Relaxed structures: R-3c Al2O3(11-23) on Immm RbO(013)

2 cells of Al2O3(11-23) on 2 of RbO(013), with [1-100] along [100]; the film is strained by +2.9% and −4.8% in the plane and +1.0% along its normal. The learned potential PET-MAD placed the film on the substrate, for up to three pairs of terminations. DFT then relaxed up to 6 Å on each side of the interface, with the rest of the substrate held and the rest of the film rigid, and the same atoms of each slab alone.

The interface (64 Al, 132 O and 36 Rb atoms), relaxed in r2SCAN+rVV10:
232
Lattice="-8.2801 0 0 -2.07 -9.5927 0 0 0 50.4" pbc="T T F"
Rb -6.247 -8.265 6.9
Rb -2.107 -8.265 6.9
O -8.314 -9.59 8.065
O -4.174 -9.59 8.065
O -8.314 -8.18 8.624
O -4.174 -8.18 8.624
Rb -6.226 -2.709 8.83
Rb -2.086 -2.709 8.83
Rb -6.239 -9.433 9.982
Rb -2.099 -9.433 9.982
O -8.297 -3.901 10.23
O -4.157 -3.901 10.23
O -8.298 -2.475 10.715
O -4.158 -2.475 10.715
Rb -8.286 -6.574 10.933
Rb -4.146 -6.574 10.933
Rb -6.223 -3.805 12.064
Rb -2.083 -3.805 12.064
O -6.215 -7.918 12.346
O -2.075 -7.918 12.346
O -6.21 -6.512 12.898
O -2.07 -6.512 12.898
Rb -8.28 -1.048 13.195
Rb -4.14 -1.048 13.195
Rb -8.28 -7.848 14.225
Rb -4.14 -7.848 14.225
O -6.21 -2.385 14.522
O -2.07 -2.385 14.522
O -6.21 -0.975 15.077
O -2.07 -0.975 15.077
Rb -6.21 -5.103 15.374
Rb -2.07 -5.103 15.374
Rb -8.28 -2.311 16.404
Rb -4.14 -2.311 16.404
O -8.28 -6.439 16.701
O -4.14 -6.439 16.701
O -8.28 -5.029 17.256
O -4.14 -5.029 17.256
Rb -8.28 -9.158 17.553
Rb -4.14 -9.158 17.553
Rb -6.21 -6.366 18.583
Rb -2.07 -6.366 18.583
O -8.28 -0.902 18.88
O -4.14 -0.902 18.88
O -6.21 -9.084 19.435
O -2.07 -9.084 19.435
Rb -8.28 -3.62 19.732
Rb -4.14 -3.62 19.732
Rb -6.21 -0.828 20.762
Rb -2.07 -0.828 20.762
O -6.21 -4.957 21.059
O -2.07 -4.957 21.059
O -2.093 -3.517 21.481
O -6.181 -3.555 21.603
Rb -2.085 -7.658 21.962
Rb -6.152 -7.624 21.985
Rb -4.074 -4.902 22.81
Rb -8.366 -4.637 22.971
O -8.2 -8.841 23.309
O -4.202 -8.971 23.473
O -8.278 -7.44 23.868
Rb -5.631 -2.039 23.91
O -4.125 -7.567 24.032
Rb -10.217 -9.036 25.037
O -7.863 -3.086 25.136
O -3.876 -3.789 25.192
Rb -6.324 -8.794 25.312
Rb -6.183 -5.159 25.749
Rb -2.002 -1.833 25.685
Rb -2.518 -6.009 25.864
O -7.423 -1.9 25.903
O -4.467 -2.907 26.232
Al -7.121 -1.834 27.625
O -8.043 -4.806 28.03
Al -4.128 -3.344 27.978
O -7.108 -0.09 28.013
O -3.804 -9.551 28.122
O -2.673 -4.726 28.094
O -6.267 -9.583 28.229
O -5.166 -4.799 28.204
O -3.753 -7.136 28.324
Al -8.132 -6.474 28.318
Al -5.103 -8.231 28.425
O -2.701 -2.373 28.401
O -9.579 -7.215 28.528
O -6.524 -7.021 28.46
O -5.607 -2.211 28.545
Al -2.376 -8.64 28.56
Al -1.355 -3.679 28.578
O -8.439 -2.359 28.583
Al -5.645 -0.37 29.214
Al -3.801 -5.596 29.272
Al -6.49 -5.028 29.304
Al -2.848 -0.92 29.353
O -5.089 -8.577 30.227
O -4.053 -3.824 30.196
O -7.974 -8.509 30.331
O -2.252 -8.583 30.383
Al -9.466 -7.097 30.426
O -7.964 -6.026 30.376
O -1.188 -3.759 30.397
O -6.916 -3.709 30.403
Al -8.327 -2.231 30.382
O -5.421 -5.991 30.547
O -6.863 -1.197 30.549
O -4.334 -1.19 30.548
Al -6.517 -7.487 30.622
Al -5.435 -2.671 30.557
O -2.557 -5.935 30.714
O -1.52 -1.132 30.728
Al -3.736 -8.925 31.405
Al -2.718 -4.103 31.377
Al -9.157 -9.365 31.634
Al -8.151 -4.519 31.61
O -9.292 -7.486 32.266
O -8.257 -2.684 32.282
O -6.462 -7.411 32.44
Al -5.293 -5.925 32.418
O -5.406 -2.627 32.437
Al -4.257 -1.152 32.418
O -3.92 -7.421 32.45
O -2.881 -2.624 32.457
Al -2.469 -6.377 32.685
O -3.86 -4.891 32.68
O -1.329 -4.88 32.693
Al -1.434 -1.581 32.685
O -2.825 -0.095 32.68
O -0.294 -0.084 32.693
O -6.76 -4.82 32.858
O -5.725 -0.024 32.858
Al -7.92 -7.787 33.499
Al -6.885 -2.99 33.499
Al -5.109 -8.214 33.737
Al -4.074 -3.418 33.737
O -5.231 -6.383 34.372
O -4.196 -1.586 34.372
O -2.383 -6.322 34.543
Al -1.243 -4.825 34.547
O -1.348 -1.525 34.543
Al -0.208 -0.029 34.547
O -8.136 -6.311 34.559
O -7.101 -1.514 34.559
O -9.116 -8.574 34.781
O -6.584 -8.563 34.794
Al -6.689 -5.263 34.786
O -8.081 -3.777 34.781
O -5.55 -3.766 34.794
Al -5.654 -0.467 34.786
O -3.735 -8.503 34.959
O -2.7 -3.706 34.959
Al -3.86 -6.673 35.6
Al -2.825 -1.876 35.6
Al -9.329 -7.1 35.838
Al -8.294 -2.304 35.838
O -1.171 -5.269 36.473
O -0.136 -0.472 36.473
Al -6.498 -8.507 36.649
O -6.603 -5.208 36.644
Al -5.463 -3.711 36.649
O -5.568 -0.412 36.644
O -4.076 -5.197 36.66
O -3.041 -0.4 36.66
Al -3.664 -8.946 36.888
O -5.056 -7.46 36.882
O -2.525 -7.449 36.895
Al -2.629 -4.15 36.888
O -4.021 -2.664 36.882
O -1.49 -2.652 36.895
O -7.955 -7.389 37.061
O -6.92 -2.592 37.061
Al -8.08 -5.559 37.702
Al -7.045 -0.762 37.702
Al -5.269 -5.986 37.939
Al -4.234 -1.19 37.939
O -6.426 -8.951 38.574
O -5.391 -4.155 38.574
O -3.578 -8.89 38.745
Al -2.438 -7.394 38.75
O -2.543 -4.094 38.745
Al -1.403 -2.597 38.75
O -9.331 -8.879 38.761
O -8.296 -4.083 38.761
Al -7.885 -7.832 38.989
O -9.276 -6.346 38.983
O -6.745 -6.335 38.996
Al -6.85 -3.036 38.989
O -8.241 -1.55 38.983
O -5.71 -1.539 38.996
O -3.899 -6.288 39.161
O -2.864 -1.491 39.161
Al -5.044 -9.227 39.816
Al -4.009 -4.43 39.816
Al -1.163 -4.856 40.062
Al -0.128 -0.059 40.062
O -2.351 -7.828 40.713
O -1.316 -3.032 40.713
Al -6.671 -6.31 40.815
Al -5.636 -1.514 40.815
O -7.797 -7.783 40.885
O -5.273 -7.762 40.938
O -6.762 -2.986 40.885
O -4.238 -2.965 40.938
Al -3.783 -6.707 41.035
Al -2.748 -1.911 41.035
O -5.226 -5.265 41.065
O -2.678 -5.203 41.058
O -4.191 -0.468 41.065
O -1.643 -0.406 41.058
O -8.083 -5.211 41.211
O -7.048 -0.414 41.211
Al -9.352 -8.021 42.144
Al -8.317 -3.224 42.144
Al -6.612 -8.669 42.152
Al -5.577 -3.873 42.152
O -3.676 -6.564 42.892
Al -2.509 -5.201 42.906
O -2.641 -1.768 42.892
Al -1.474 -0.404 42.906
O -6.623 -6.723 42.956
O -5.588 -1.927 42.956
O -9.454 -6.558 43.106
Al -8.079 -5.498 43.06
O -8.419 -1.762 43.106
Al -7.043 -0.702 43.06
O -2.177 -8.976 43.239
O -7.985 -8.944 43.202
O -1.142 -4.18 43.239
O -6.95 -4.148 43.202
O -5.094 -8.923 43.412
O -4.059 -4.126 43.412
Al -5.07 -7.224 43.485
Al -4.035 -2.428 43.485

The strained slab of R-3c Al2O3(11-23) alone (64 Al and 96 O atoms), relaxed in r2SCAN+rVV10:
160
Lattice="-8.2801 0 0 -2.07 -9.5927 0 0 0 28.8" pbc="T T F"
Al -8.125 -6.536 6.63
Al -7.09 -1.74 6.63
O -8.101 -4.839 6.704
O -7.066 -0.043 6.704
O -3.771 -9.58 6.878
O -5.211 -4.809 6.918
O -2.736 -4.784 6.878
O -4.176 -0.013 6.918
O -3.743 -7.199 7.018
O -2.708 -2.403 7.018
Al -5.114 -8.262 7.061
Al -4.079 -3.466 7.061
Al -2.407 -8.555 7.215
O -9.515 -7.195 7.228
O -6.573 -7.026 7.174
Al -1.372 -3.758 7.215
O -8.48 -2.399 7.228
O -5.538 -2.231 7.174
Al -3.842 -5.733 7.976
Al -6.584 -5.095 7.964
Al -2.807 -0.937 7.976
Al -5.549 -0.299 7.964
O -5.111 -8.556 8.91
O -4.076 -3.759 8.909
O -2.237 -8.556 9.061
O -7.968 -8.497 9.054
Al -9.407 -7.055 9.082
O -1.202 -3.76 9.061
O -6.933 -3.7 9.054
Al -8.372 -2.259 9.082
O -7.918 -5.999 9.179
O -5.392 -5.982 9.227
O -6.883 -1.203 9.179
O -4.357 -1.185 9.228
Al -6.524 -7.452 9.309
Al -5.488 -2.655 9.309
O -2.56 -5.933 9.408
O -1.525 -1.137 9.408
Al -3.746 -8.905 10.063
Al -2.711 -4.109 10.063
Al -9.178 -9.334 10.306
Al -8.143 -4.537 10.306
O -9.293 -7.478 10.958
O -8.258 -2.681 10.958
O -6.453 -7.406 11.134
O -3.922 -7.414 11.138
Al -5.29 -5.928 11.108
O -5.418 -2.61 11.134
O -2.887 -2.618 11.138
Al -4.255 -1.131 11.108
Al -2.471 -6.37 11.368
O -3.862 -4.884 11.363
O -1.331 -4.873 11.376
Al -1.436 -1.574 11.368
O -2.827 -0.088 11.363
O -0.296 -0.076 11.376
O -6.761 -4.813 11.541
O -5.726 -0.017 11.541
Al -7.921 -7.779 12.182
Al -6.886 -2.983 12.182
Al -5.111 -8.207 12.42
Al -4.076 -3.41 12.42
O -5.233 -6.375 13.055
O -4.198 -1.579 13.055
O -8.138 -6.303 13.242
O -2.385 -6.314 13.226
Al -1.245 -4.818 13.23
O -7.103 -1.507 13.242
O -1.35 -1.518 13.226
Al -0.21 -0.021 13.23
O -9.117 -8.566 13.464
O -6.586 -8.555 13.477
Al -6.691 -5.256 13.47
O -8.082 -3.77 13.464
O -5.551 -3.759 13.477
Al -5.656 -0.46 13.47
O -3.736 -8.495 13.643
O -2.701 -3.699 13.643
Al -3.861 -6.665 14.284
Al -2.826 -1.869 14.284
Al -9.331 -7.093 14.521
Al -8.296 -2.296 14.521
O -1.173 -5.261 15.156
O -0.138 -0.465 15.156
Al -6.5 -8.5 15.332
O -6.605 -5.201 15.327
O -4.078 -5.189 15.343
Al -5.465 -3.704 15.332
O -5.57 -0.404 15.327
O -3.043 -0.393 15.343
Al -3.666 -8.939 15.571
O -5.057 -7.453 15.565
O -2.526 -7.441 15.578
Al -2.631 -4.142 15.571
O -4.022 -2.656 15.565
O -1.491 -2.645 15.578
O -7.957 -7.381 15.744
O -6.921 -2.585 15.744
Al -8.082 -5.552 16.385
Al -7.047 -0.755 16.385
Al -5.271 -5.979 16.623
Al -4.236 -1.183 16.623
O -6.428 -8.944 17.257
O -5.393 -4.148 17.257
O -9.333 -8.872 17.444
O -3.58 -8.883 17.429
Al -2.44 -7.386 17.433
O -8.298 -4.075 17.444
O -2.545 -4.087 17.429
Al -1.405 -2.59 17.433
Al -7.886 -7.825 17.672
O -9.277 -6.339 17.667
O -6.746 -6.328 17.68
Al -6.851 -3.028 17.672
O -8.242 -1.542 17.667
O -5.711 -1.531 17.68
O -3.901 -6.28 17.844
O -2.866 -1.484 17.844
Al -5.046 -9.219 18.499
Al -4.011 -4.423 18.499
Al -1.165 -4.848 18.745
Al -0.13 -0.052 18.745
O -2.352 -7.821 19.396
O -1.317 -3.024 19.396
Al -6.673 -6.303 19.498
Al -5.638 -1.506 19.498
O -7.798 -7.775 19.568
O -5.274 -7.754 19.621
O -6.763 -2.979 19.568
O -4.239 -2.958 19.621
Al -3.785 -6.7 19.718
O -5.228 -5.257 19.748
O -2.679 -5.196 19.741
Al -2.75 -1.904 19.718
O -4.193 -0.461 19.748
O -1.644 -0.399 19.741
O -8.084 -5.203 19.894
O -7.049 -0.407 19.894
Al -6.613 -8.662 20.835
Al -9.353 -8.014 20.828
Al -5.578 -3.866 20.835
Al -8.318 -3.217 20.828
O -6.625 -6.716 21.639
O -3.677 -6.557 21.575
Al -2.51 -5.193 21.59
O -5.59 -1.92 21.639
O -2.642 -1.76 21.575
Al -1.475 -0.397 21.59
Al -8.08 -5.491 21.743
Al -7.045 -0.694 21.743
O -9.456 -6.551 21.79
O -8.421 -1.754 21.79
O -2.179 -8.969 21.922
O -7.987 -8.937 21.885
O -1.144 -4.172 21.922
O -6.952 -4.14 21.885
O -5.095 -8.915 22.095
O -4.06 -4.119 22.095
Al -5.072 -7.217 22.168
Al -4.037 -2.42 22.168
